Relaxed structures from a DFT study of self-trapped holes (a peroxide at charge +2) in amorphous InGaZnO4 (cooled at 270 K/ps)

They can include metastable forms and reference structures, such as a clean host or a free molecule. Learned potentials proposed many of the starting structures, and made any amorphous part.

A periodic cell (24 Ga, 24 In, 96 O and 24 Zn atoms), relaxed in r2SCAN:
168
Lattice="12.9558 0 0 0 12.9558 0 0 0 12.9558" pbc="T T T"
Zn 2.81 7.636 0.024
Zn 5.455 2.637 0.084
Zn 2.684 4.229 0.078
O 4.562 4.504 0.123
Zn 5.204 11.965 0.13
Ga 10.069 4.651 0.219
O 1.024 12.393 0.362
O 7.42 1.046 0.534
O 9.203 6.201 0.474
Ga 7.873 10.019 0.647
O 12.265 7.648 0.794
O 8.516 11.788 0.759
O 6.024 10.135 0.924
Zn 12.377 0.427 0.961
Ga 1.912 10.79 0.958
Ga 5.216 5.966 1.085
Zn 10.428 11.025 1.067
O 9.66 3.108 1.179
O 11.643 4.717 1.245
Zn 7.789 2.765 1.303
In 0.387 5.841 1.27
O 9.434 9.313 1.258
Zn 10.267 7.55 1.369
O 3.691 6.919 1.604
O 2.877 1.538 1.69
O 12.8 2.137 1.704
O 0.242 10.224 1.831
O 1.794 4.304 1.866
O 5.578 12.566 1.969
O 5.874 2.685 2.06
Ga 11.299 3.104 2.125
Ga 7.468 12.868 2.076
O 11.124 12.47 2.176
O 3.026 10.184 2.292
Ga 1.498 2.522 2.417
Zn 4.545 1.175 2.613
O 6.09 5.564 2.598
Ga 5.662 10.624 2.823
O 1.242 6.838 2.917
In 12.782 8.368 2.864
Zn 3.653 8.359 2.967
O 7.478 11.207 3.14
Zn 2.78 5.608 3.177
O 10.943 7.367 3.157
O 8.257 1.189 3.265
O 5.524 8.838 3.281
Ga 5.546 3.964 3.367
In 12.588 11.475 3.433
Zn 10.264 0.688 3.682
O 10.91 2.606 3.798
Zn 6.271 7.163 3.837
O 3.807 4.14 4.002
Ga 2.825 10.762 4.08
O 4.528 11.411 4.107
O 1.353 2.22 4.201
O 12.128 9.675 4.314
O 1.484 11.956 4.326
O 4.323 1.563 4.516
O 6.909 3.673 4.568
O 7.944 6.788 4.604
O 4.505 6.703 4.737
In 9.78 7.731 4.783
O 2.86 9.049 4.781
Ga 8.174 11.073 4.827
O 11.886 12.916 4.795
Ga 7.837 2.081 4.852
Ga 2.891 2.72 5.137
O 9.278 12.564 5.247
Zn 10.972 3.735 5.291
O 8.983 9.586 5.471
In 5.067 12.832 5.468
In 0.767 0.608 5.626
In 8.196 4.998 5.601
O 10.269 5.615 5.611
Ga 4.097 8.15 5.824
O 9.119 2.979 5.881
O 6.717 11.527 5.897
O 6.685 1.319 6.146
O 2.201 4.284 6.062
Zn 3.807 5.393 6.063
Zn 12.291 9.421 6.123
Ga 10.802 12.712 6.379
O 2.35 1.572 6.578
O 10.96 7.98 6.609
O 5.356 9.1 6.776
O 11.856 1.289 7.024
O 11.927 4.12 6.972
Ga 11.421 6.145 7.014
O 11.227 11.028 7.045
O 3.944 12.149 7.044
O 3.334 7.054 7.129
Ga 0.8 4.436 7.224
O 0.305 6.265 7.291
In 7.681 12.646 7.293
O 4.782 4.224 7.448
O 7.496 5.412 7.445
O 0.639 9.395 7.461
In 9.661 9.6 7.533
Zn 10.196 2.508 7.564
O 0.761 12.453 7.632
O 9.506 0.638 7.726
In 5.837 2.283 7.814
In 1.614 7.736 8.007
Ga 6.588 8.479 8.06
O 8.36 8.11 8.222
In 4.417 10.505 8.152
In 2.636 0.345 8.292
O 8.504 11.118 8.515
Ga 6.072 5.175 8.597
Ga 12.629 0.84 8.669
Zn 8.711 6.187 8.71
In 12.735 10.786 8.701
O 6.548 0.54 8.822
O 1.42 3.717 8.834
O 5.784 7.009 8.792
O 9.542 3.776 8.878
O 10.774 6.165 8.907
O 4.087 1.834 9.03
In 3.41 3.849 9.081
O 3.059 9.146 9.112
O 6.557 3.473 9.314
O 11 9.47 9.304
O 6.012 9.779 9.285
O 2.15 6.429 9.618
O 11.684 12.46 9.629
In 9.635 12.641 9.558
O 11.724 2.412 9.659
O 3.683 11.892 9.744
O 1.196 0.963 9.775
Ga 11.079 4.292 9.775
In 4.047 7.321 9.803
Ga 11.162 7.714 9.879
O 4.612 5.181 10.129
In 5.141 0.37 10.332
Zn 7.316 10.624 10.344
O 7.814 5.668 10.428
In 8.213 3.403 10.542
O 0.709 10.679 10.628
In 0.6 2.761 10.669
O 12.829 7.719 10.675
O 12.63 4.748 10.753
Ga 0.84 6.149 10.84
O 8.924 1.225 10.961
In 2.779 10.299 10.951
Zn 10.072 9.921 11.142
O 8.968 11.48 11.136
O 10.036 7.982 11.298
Zn 10.688 1.925 11.457
O 10.16 3.899 11.484
O 6.441 12.102 11.513
Zn 12.679 12.187 11.46
Zn 5.935 5.013 11.555
O 4.011 8.433 11.601
In 8.199 7.123 11.855
O 7.516 9.163 11.92
O 2.111 2.723 12.01
O 12.17 1.024 12.088
O 4.591 1.143 12.191
Ga 8.065 12.896 12.163
O 7.079 3.589 12.327
In 12.746 9.116 12.318
O 11.435 10.712 12.348
O 1.684 6.017 12.505
Zn 5.639 8.736 12.516
O 3.349 11.548 12.648
In 2.585 0.757 12.728
O 6.173 6.787 12.677
O 1.804 9.283 12.734

A periodic cell (24 Ga, 24 In, 96 O and 24 Zn atoms, charge +1, net moment 1 μB), relaxed in r2SCAN:
168
Lattice="12.9558 0 0 0 12.9558 0 0 0 12.9558" pbc="T T T"
Zn 5.19 12.054 0.049
Zn 5.623 2.643 0.051
O 4.6 4.502 0.194
Ga 10.094 4.679 0.248
O 9.35 6.307 0.202
O 7.399 1.058 0.466
Ga 7.78 10.003 0.607
Zn 10.403 11.669 0.611
O 8.42 11.769 0.747
Zn 12.559 0.391 0.786
O 9.41 9.222 0.761
O 5.948 10.109 0.937
Ga 2.168 10.878 0.883
Ga 5.147 6.038 1.102
O 9.675 3.151 1.22
O 11.644 4.768 1.333
O 0.64 11.767 1.308
Zn 7.851 2.694 1.419
In 0.47 5.843 1.418
O 3.681 7.112 1.402
O 12.261 7.688 1.356
O 2.822 1.471 1.465
O 12.793 2.126 1.487
Zn 10.102 7.567 1.5
O 1.766 4.22 1.62
O 5.533 12.541 1.908
O 5.89 2.62 2.016
Ga 7.394 12.84 2.022
Ga 11.335 3.085 2.1
Ga 1.502 2.512 2.242
O 11.115 12.49 2.19
O 2.956 10.109 2.3
Zn 4.483 1.164 2.465
O 6.023 5.572 2.602
Ga 5.669 10.504 2.836
Zn 3.6 8.297 2.903
O 7.454 11.157 3.136
O 8.222 1.16 3.16
In 12.693 11.547 3.241
Ga 5.524 3.919 3.274
O 10.305 7.201 3.345
O 5.486 8.72 3.287
O 1.004 6.441 3.371
Zn 10.259 0.614 3.564
O 10.977 2.459 3.738
In 12.305 7.667 3.673
O 3.773 3.98 3.807
Zn 6.092 7.036 3.917
O 1.38 2.214 4.038
Zn 2.576 5.531 4.031
O 12.438 9.681 3.989
Ga 2.842 10.68 4.103
O 4.562 11.302 4.102
O 1.55 11.912 4.297
O 4.306 1.453 4.367
O 6.92 3.574 4.448
O 2.836 8.936 4.717
Ga 7.843 1.984 4.785
Ga 8.219 11.099 4.804
O 11.979 12.887 4.779
O 4.299 6.523 4.857
Ga 2.953 2.705 4.973
O 7.572 6.669 5.001
In 9.391 7.612 5.179
O 9.29 12.628 5.16
In 5.128 12.826 5.369
In 0.894 0.585 5.469
Zn 11.353 3.029 5.462
O 9.11 9.667 5.506
In 8.08 4.795 5.683
O 9.184 2.884 5.78
O 2.272 4.467 5.819
O 11.524 7.708 5.819
Ga 4.022 8.094 5.836
Zn 12.298 9.618 5.892
O 6.766 11.523 5.902
O 6.692 1.335 6.136
Ga 10.819 12.772 6.289
O 2.362 1.692 6.453
Zn 3.912 5.405 6.483
O 9.758 5.833 6.489
O 12.183 4.3 6.568
O 5.355 9.074 6.615
O 11.724 1.5 6.928
Ga 11.569 6.102 6.925
O 11.24 11.071 6.929
O 3.942 12.149 6.904
O 0.812 9.645 7.112
Ga 1.007 4.569 7.16
O 3.296 7.128 7.289
In 7.668 12.657 7.316
O 0.389 6.319 7.466
O 0.737 12.648 7.496
Zn 9.83 2.457 7.602
O 7.334 4.527 7.585
In 9.679 9.694 7.607
O 9.536 0.546 7.712
O 4.731 4.255 7.736
O 8.431 7.985 7.719
In 6.068 2.55 7.828
Ga 6.661 8.444 7.83
In 1.516 7.968 7.977
In 4.516 10.541 8.018
In 2.725 0.409 8.129
Zn 8.883 5.862 8.384
In 12.82 10.849 8.504
Ga 12.582 0.968 8.551
O 5.814 7.006 8.576
O 8.527 11.13 8.577
O 1.632 3.867 8.742
O 11.373 9.139 8.743
O 6.784 0.766 8.828
O 4.191 1.763 8.899
Ga 6.152 5.215 8.915
O 3.088 9.308 8.943
O 9.56 3.737 8.956
O 10.918 6.064 8.956
O 6.144 9.769 9.06
O 1.26 1.113 9.535
In 3.586 3.703 9.495
O 11.717 12.51 9.475
In 4.024 7.44 9.586
O 3.789 11.952 9.643
In 9.665 12.628 9.621
O 11.784 2.39 9.788
O 6.246 3.42 9.79
O 1.956 6.979 9.807
Ga 11.114 7.709 9.837
Ga 11.104 4.3 9.874
O 7.776 5.667 10.149
In 5.271 0.424 10.19
O 4.569 5.439 10.25
Zn 7.335 10.549 10.323
O 0.78 10.85 10.391
In 0.763 2.904 10.512
In 8.178 3.374 10.618
O 9.595 8.166 10.706
O 12.709 4.74 10.784
In 2.76 10.403 10.788
O 8.867 1.243 10.896
Ga 0.737 6.276 10.915
O 12.423 7.609 11.138
O 9.008 11.453 11.198
Zn 12.552 12.121 11.304
O 2.614 3.125 11.43
O 3.978 8.623 11.436
O 6.431 12.07 11.435
Zn 10.694 1.882 11.544
O 10.203 3.841 11.535
Zn 5.858 4.988 11.661
In 8.093 7.101 11.682
Zn 9.846 9.735 11.724
O 0.736 0.873 11.866
O 7.368 9.185 11.851
O 4.747 1.186 12.083
Ga 8.035 12.904 12.097
O 11.514 10.569 12.332
O 11.16 0.269 12.386
In 2.723 1.032 12.399
O 7.207 3.747 12.452
Zn 5.548 8.72 12.492
O 1.614 6.165 12.563
O 3.234 11.76 12.573
O 6.165 6.809 12.668
In 12.673 8.956 12.726
O 1.723 9.409 12.734
Zn 2.805 7.756 12.774
Zn 2.722 4.417 12.913

A periodic cell (24 Ga, 24 In, 96 O and 24 Zn atoms, charge +1, net moment 1 μB), relaxed in HSE06:
168
Lattice="12.9558 0 0 0 12.9558 0 0 0 12.9558" pbc="T T T"
Zn 5.498 2.703 0.052
O 4.594 4.552 0.138
Zn 5.172 12.029 0.109
Ga 10.127 4.684 0.247
O 9.376 6.303 0.195
O 7.445 1.031 0.508
Ga 7.766 10.011 0.626
Zn 10.395 11.646 0.641
O 9.387 9.216 0.758
O 8.422 11.756 0.758
Zn 12.458 0.393 0.899
Ga 2.141 10.898 0.898
O 5.938 10.112 0.965
Ga 5.115 6.043 1.117
Zn 7.812 2.76 1.261
O 9.655 3.21 1.263
O 11.668 4.765 1.332
O 12.331 7.694 1.303
O 0.637 11.81 1.336
O 2.814 1.472 1.448
In 0.49 5.824 1.409
O 3.645 7.101 1.422
Zn 10.153 7.578 1.446
O 12.777 2.141 1.506
O 1.771 4.201 1.587
O 5.546 12.547 1.946
O 5.868 2.637 2.006
Ga 7.403 12.853 2.046
Ga 11.317 3.103 2.123
Ga 1.5 2.51 2.238
O 11.079 12.455 2.242
O 2.901 10.093 2.308
Zn 4.484 1.172 2.47
O 5.994 5.559 2.599
Zn 3.602 8.305 2.909
Ga 5.695 10.491 2.867
O 7.48 11.121 3.125
O 8.181 1.121 3.255
Ga 5.529 3.914 3.286
O 1.052 6.442 3.335
O 10.433 7.222 3.265
O 5.481 8.714 3.301
In 12.704 11.585 3.267
Zn 10.209 0.615 3.586
In 12.409 7.725 3.595
O 10.952 2.449 3.744
O 3.777 3.956 3.806
Zn 6.12 7.031 3.904
O 1.406 2.192 4.032
Zn 2.605 5.521 4.039
O 12.525 9.713 3.972
Ga 2.833 10.656 4.101
O 4.552 11.276 4.103
O 1.57 11.908 4.318
O 4.323 1.425 4.384
O 6.867 3.605 4.528
O 2.841 8.923 4.736
Ga 7.79 2.021 4.818
O 7.704 6.664 4.821
Ga 8.258 11.079 4.783
O 12.021 12.915 4.807
O 4.34 6.517 4.871
Ga 2.968 2.684 4.967
In 9.488 7.632 5.03
O 9.347 12.563 5.162
In 5.124 12.784 5.367
In 0.933 0.567 5.482
Zn 11.349 2.989 5.474
O 9.143 9.634 5.481
In 8.112 4.848 5.675
O 11.653 7.723 5.702
O 9.139 2.918 5.808
O 2.31 4.464 5.822
Ga 4.026 8.075 5.848
Zn 12.381 9.618 5.879
O 6.792 11.516 5.851
O 6.675 1.309 6.172
O 9.861 5.92 6.343
Ga 10.841 12.756 6.297
O 12.255 4.323 6.443
O 2.384 1.676 6.459
Zn 3.963 5.378 6.482
Ga 11.654 6.116 6.743
O 5.325 9.066 6.662
O 11.274 11.054 6.917
O 3.973 12.166 6.947
O 11.674 1.5 6.963
Ga 1.032 4.58 7.139
O 0.839 9.629 7.163
O 3.299 7.094 7.286
In 7.649 12.581 7.326
O 0.371 6.307 7.511
O 0.719 12.651 7.508
Zn 9.782 2.418 7.616
O 7.472 5.055 7.588
In 9.697 9.697 7.57
O 9.489 0.511 7.707
O 4.822 4.203 7.695
O 8.399 8.06 7.775
In 5.914 2.358 7.852
Ga 6.621 8.474 7.903
In 1.54 7.941 7.987
In 4.46 10.528 8.044
In 2.692 0.391 8.145
Zn 8.933 6.138 8.237
In 12.804 10.835 8.511
Ga 12.558 0.956 8.57
O 8.559 11.1 8.565
O 1.667 3.876 8.707
O 5.81 7.062 8.72
O 11.357 9.111 8.711
O 6.649 0.583 8.816
Ga 6.204 5.222 8.914
O 4.14 1.74 8.966
O 9.531 3.664 8.986
O 10.805 6.063 8.995
O 3.084 9.274 8.985
O 6.133 9.865 9.053
O 1.241 1.131 9.537
In 3.595 3.709 9.474
O 11.689 12.494 9.475
O 6.384 3.369 9.593
In 4.009 7.405 9.649
In 9.642 12.611 9.615
O 3.709 11.93 9.665
O 11.789 2.39 9.79
O 1.964 6.938 9.803
Ga 11.086 7.705 9.829
Ga 11.036 4.318 9.87
In 5.21 0.336 10.242
O 4.592 5.37 10.224
In 0.76 2.955 10.446
O 7.596 5.612 10.4
Zn 7.318 10.557 10.355
O 0.744 10.821 10.398
In 8.179 3.368 10.623
O 12.682 4.759 10.719
O 9.59 8.168 10.73
In 2.719 10.38 10.81
O 8.86 1.214 10.896
Ga 0.716 6.276 10.901
O 12.431 7.63 11.092
O 8.984 11.452 11.194
Zn 12.519 12.109 11.315
O 2.583 3.136 11.404
Zn 10.708 1.856 11.498
O 3.959 8.611 11.469
O 6.409 12.064 11.497
O 10.201 3.829 11.551
O 0.774 0.872 11.703
Zn 5.953 5.086 11.663
In 8.098 7.134 11.735
Zn 9.823 9.746 11.734
O 7.352 9.192 11.872
O 4.711 1.201 12.079
Ga 8.031 12.898 12.114
O 11.185 0.267 12.406
In 2.701 1.04 12.395
O 7.155 3.649 12.435
O 11.501 10.555 12.353
O 1.592 6.168 12.546
Zn 5.534 8.723 12.524
O 3.216 11.767 12.593
In 12.681 8.958 12.674
O 1.712 9.436 12.73
O 6.173 6.851 12.757
Zn 2.774 7.763 12.806
Zn 2.713 4.429 12.874

A periodic cell (24 Ga, 24 In, 96 O and 24 Zn atoms), relaxed in r2SCAN:
168
Lattice="12.9558 0 0 0 12.9558 0 0 0 12.9558" pbc="T T T"
Zn 5.59 2.662 0.049
Zn 5.187 12.056 0.047
O 4.59 4.516 0.192
O 9.341 6.303 0.204
Ga 10.088 4.679 0.259
O 7.41 1.054 0.473
Ga 7.78 10.003 0.586
Zn 10.43 11.721 0.577
Zn 12.63 0.438 0.722
O 9.384 9.179 0.728
O 8.421 11.76 0.741
O 5.95 10.11 0.934
Ga 2.148 10.873 0.881
Ga 5.14 6.045 1.103
O 9.651 3.168 1.246
O 0.608 11.736 1.298
Zn 7.829 2.702 1.412
O 11.626 4.774 1.358
In 0.459 5.839 1.415
O 3.677 7.124 1.397
O 12.252 7.687 1.361
O 2.82 1.476 1.482
Zn 10.092 7.558 1.509
O 12.75 2.117 1.586
O 1.753 4.215 1.608
O 5.536 12.538 1.907
O 5.875 2.63 2.011
Ga 7.404 12.835 2.021
Ga 11.303 3.095 2.14
Ga 1.486 2.512 2.244
O 11.042 12.447 2.225
O 2.977 10.115 2.285
Zn 4.482 1.16 2.461
O 6.009 5.578 2.607
Ga 5.663 10.517 2.83
Zn 3.604 8.305 2.899
O 7.448 11.167 3.146
O 8.203 1.161 3.173
In 12.655 11.552 3.219
Ga 5.517 3.92 3.277
O 5.488 8.729 3.286
O 0.985 6.435 3.375
O 10.287 7.207 3.357
Zn 10.245 0.617 3.569
In 12.289 7.671 3.676
O 10.905 2.484 3.775
O 3.768 3.996 3.814
Zn 6.079 7.043 3.923
O 1.379 2.228 4.042
Zn 2.558 5.539 4.05
O 12.459 9.68 3.99
Ga 2.835 10.688 4.085
O 4.557 11.308 4.104
O 1.541 11.92 4.245
O 4.325 1.467 4.361
O 6.913 3.578 4.449
O 2.831 8.945 4.707
Ga 7.838 1.987 4.798
Ga 8.211 11.112 4.813
O 11.968 12.896 4.772
O 4.286 6.534 4.864
Ga 2.954 2.711 4.967
O 7.561 6.668 5.002
In 9.374 7.621 5.201
O 9.268 12.646 5.189
In 0.905 0.572 5.443
In 5.129 12.834 5.371
Zn 11.351 3.039 5.485
O 9.109 9.681 5.499
In 8.07 4.798 5.691
O 9.154 2.893 5.816
O 2.262 4.48 5.83
O 11.502 7.721 5.823
Ga 4.003 8.104 5.843
Zn 12.296 9.627 5.89
O 6.76 11.529 5.919
O 6.683 1.341 6.146
Ga 10.821 12.78 6.288
O 2.378 1.69 6.425
Zn 3.901 5.414 6.493
O 9.75 5.833 6.502
O 12.184 4.316 6.584
O 5.344 9.078 6.612
O 11.704 1.522 6.905
Ga 11.562 6.114 6.934
O 11.228 11.072 6.923
O 3.932 12.151 6.893
O 0.812 9.648 7.107
Ga 1.008 4.598 7.186
O 3.284 7.137 7.299
In 7.682 12.667 7.325
O 0.383 6.356 7.441
O 0.72 12.607 7.418
Zn 9.829 2.462 7.627
O 7.324 4.542 7.594
In 9.684 9.7 7.611
O 9.546 0.555 7.733
O 4.726 4.266 7.742
O 8.428 8.001 7.69
In 6.056 2.551 7.843
Ga 6.659 8.452 7.823
In 1.505 7.986 7.998
In 4.517 10.557 8.017
In 2.711 0.421 8.107
Zn 8.896 5.799 8.406
Ga 12.624 0.991 8.478
In 12.829 10.875 8.489
O 5.812 7.019 8.581
O 8.546 11.143 8.583
O 11.385 9.141 8.745
O 6.781 0.766 8.833
O 1.61 4.012 8.808
O 4.203 1.776 8.891
Ga 6.138 5.223 8.921
O 3.093 9.319 8.942
O 9.555 3.762 8.967
O 10.937 6.058 8.969
O 6.152 9.788 9.044
O 1.27 1.273 9.325
In 3.547 3.706 9.488
O 11.754 12.547 9.452
In 4.014 7.443 9.586
O 3.792 11.96 9.641
In 9.705 12.633 9.638
O 11.752 2.397 9.798
O 6.251 3.429 9.799
O 1.936 7.027 9.839
Ga 11.119 7.711 9.84
Ga 11.124 4.282 9.896
In 5.263 0.436 10.193
O 4.562 5.446 10.246
O 7.766 5.675 10.165
Zn 7.34 10.564 10.312
O 0.799 10.898 10.377
In 0.749 2.813 10.577
In 8.173 3.376 10.633
O 9.588 8.178 10.688
O 12.712 4.7 10.845
In 2.764 10.411 10.789
O 8.853 1.248 10.892
Ga 0.729 6.243 10.913
O 12.41 7.584 11.154
O 9.004 11.456 11.193
Zn 12.631 12.234 11.28
O 2.636 3.13 11.425
O 3.975 8.627 11.435
O 6.427 12.077 11.432
Zn 10.688 1.885 11.54
O 10.183 3.844 11.549
Zn 5.855 5 11.657
In 8.096 7.119 11.687
Zn 9.86 9.743 11.717
O 7.349 9.192 11.83
O 0.741 0.936 11.975
O 4.744 1.178 12.101
Ga 8.034 12.906 12.094
O 11.516 10.577 12.311
O 11.146 0.271 12.368
In 2.715 1.027 12.409
O 7.189 3.747 12.463
Zn 5.54 8.724 12.494
O 1.611 6.163 12.566
O 3.233 11.746 12.578
O 6.165 6.816 12.675
In 12.657 8.961 12.726
O 1.71 9.404 12.727
Zn 2.791 7.755 12.763
Zn 2.71 4.414 12.902

A periodic cell (24 Ga, 24 In, 96 O and 24 Zn atoms, charge +1, net moment 1 μB), relaxed in HSE06:
168
Lattice="12.9558 0 0 0 12.9558 0 0 0 12.9558" pbc="T T T"
Zn 5.494 2.701 0.049
O 4.587 4.55 0.14
Zn 5.171 12.057 0.102
Ga 10.124 4.701 0.249
O 9.376 6.329 0.211
O 7.452 1.039 0.506
Ga 7.748 10.021 0.626
O 9.432 9.322 0.848
O 8.41 11.759 0.758
Zn 12.317 0.329 0.904
Ga 2.129 10.907 0.907
Zn 10.348 11.254 0.906
O 5.925 10.105 0.965
Ga 5.115 6.041 1.112
Zn 7.804 2.77 1.254
O 9.639 3.234 1.265
O 11.669 4.755 1.327
O 12.334 7.696 1.285
O 0.62 11.814 1.347
O 2.802 1.459 1.449
In 0.487 5.818 1.401
O 3.652 7.105 1.424
Zn 10.186 7.603 1.433
O 12.734 2.076 1.518
O 1.728 4.163 1.563
O 5.547 12.548 1.945
O 5.864 2.636 2.002
Ga 7.401 12.862 2.042
Ga 11.303 3.092 2.114
Ga 1.46 2.473 2.225
O 2.88 10.094 2.319
O 11.042 12.366 2.276
Zn 4.475 1.172 2.468
O 5.997 5.559 2.593
Zn 3.6 8.311 2.91
Ga 5.695 10.496 2.866
O 7.482 11.117 3.121
O 8.183 1.112 3.261
Ga 5.526 3.915 3.28
O 1.063 6.444 3.321
O 10.446 7.24 3.257
O 5.477 8.72 3.308
In 12.737 11.584 3.287
Zn 10.204 0.597 3.596
In 12.423 7.721 3.6
O 10.936 2.438 3.738
O 3.773 3.962 3.796
Zn 6.122 7.033 3.896
O 1.395 2.191 4.029
Zn 2.611 5.529 4.042
O 12.541 9.707 3.979
Ga 2.838 10.656 4.114
O 4.553 11.282 4.1
O 1.586 11.917 4.343
O 4.32 1.43 4.38
O 6.867 3.609 4.519
O 2.848 8.924 4.747
Ga 7.791 2.028 4.813
O 7.711 6.668 4.804
Ga 8.249 11.075 4.784
O 12.02 12.918 4.798
O 4.349 6.52 4.873
Ga 2.962 2.687 4.955
In 9.496 7.632 5.023
O 9.342 12.555 5.175
In 5.12 12.791 5.367
In 0.925 0.581 5.492
Zn 11.349 2.993 5.461
O 9.135 9.629 5.479
In 8.11 4.854 5.665
O 11.653 7.722 5.706
O 9.139 2.926 5.802
O 2.309 4.47 5.815
O 6.786 11.522 5.848
Ga 4.043 8.08 5.851
Zn 12.383 9.614 5.886
O 6.674 1.318 6.165
O 9.858 5.922 6.338
Ga 10.846 12.757 6.297
O 12.251 4.323 6.443
O 2.387 1.687 6.455
Zn 3.963 5.381 6.482
O 5.335 9.075 6.676
Ga 11.648 6.116 6.756
O 11.69 1.5 6.946
O 11.279 11.053 6.909
O 3.98 12.17 6.955
Ga 1.031 4.581 7.133
O 0.832 9.622 7.178
O 3.315 7.101 7.288
In 7.66 12.598 7.308
O 0.377 6.311 7.502
O 0.725 12.642 7.501
Zn 9.79 2.436 7.61
O 7.463 5.063 7.573
In 9.694 9.709 7.564
O 9.497 0.532 7.701
O 4.821 4.204 7.693
In 5.912 2.358 7.85
O 8.407 8.066 7.798
Ga 6.63 8.479 7.916
In 1.552 7.938 7.988
In 2.695 0.398 8.142
In 4.466 10.535 8.059
Zn 8.929 6.131 8.236
In 12.805 10.841 8.518
O 8.559 11.119 8.547
Ga 12.566 0.96 8.559
O 1.668 3.89 8.704
O 5.819 7.064 8.727
O 11.338 9.137 8.734
O 6.65 0.582 8.807
Ga 6.202 5.22 8.906
O 4.146 1.743 8.97
O 9.531 3.685 8.977
O 10.82 6.071 8.97
O 3.082 9.282 8.993
O 6.132 9.858 9.078
O 1.244 1.146 9.511
In 3.592 3.712 9.471
O 11.687 12.5 9.456
O 6.392 3.372 9.586
In 9.641 12.631 9.608
In 4.019 7.413 9.652
O 3.714 11.934 9.675
O 11.788 2.41 9.763
O 1.984 6.924 9.795
Ga 11.097 7.704 9.819
Ga 11.044 4.322 9.86
In 5.222 0.341 10.246
O 4.6 5.369 10.22
In 0.762 2.953 10.438
O 7.61 5.611 10.385
Zn 7.308 10.582 10.363
O 0.723 10.825 10.423
In 8.184 3.368 10.619
O 12.685 4.759 10.721
O 9.626 8.146 10.774
In 2.711 10.392 10.817
O 8.86 1.226 10.89
Ga 0.736 6.264 10.892
O 12.459 7.628 11.06
O 8.975 11.45 11.168
Zn 12.478 12.117 11.327
O 2.588 3.138 11.396
Zn 10.724 1.879 11.485
O 10.199 3.852 11.546
O 3.967 8.613 11.468
O 6.426 12.077 11.508
O 0.773 0.893 11.676
Zn 5.945 5.079 11.656
In 8.098 7.117 11.725
Zn 9.837 9.781 11.671
O 7.386 9.182 11.896
O 4.706 1.193 12.087
Ga 8.08 12.9 12.132
O 11.171 0.281 12.348
In 2.691 1.037 12.395
O 7.148 3.655 12.426
O 11.493 10.533 12.392
O 1.599 6.17 12.545
Zn 5.541 8.718 12.522
In 12.705 8.946 12.639
O 3.208 11.773 12.602
O 6.174 6.845 12.747
O 1.727 9.439 12.731
Zn 2.784 7.763 12.805
Zn 2.707 4.414 12.878
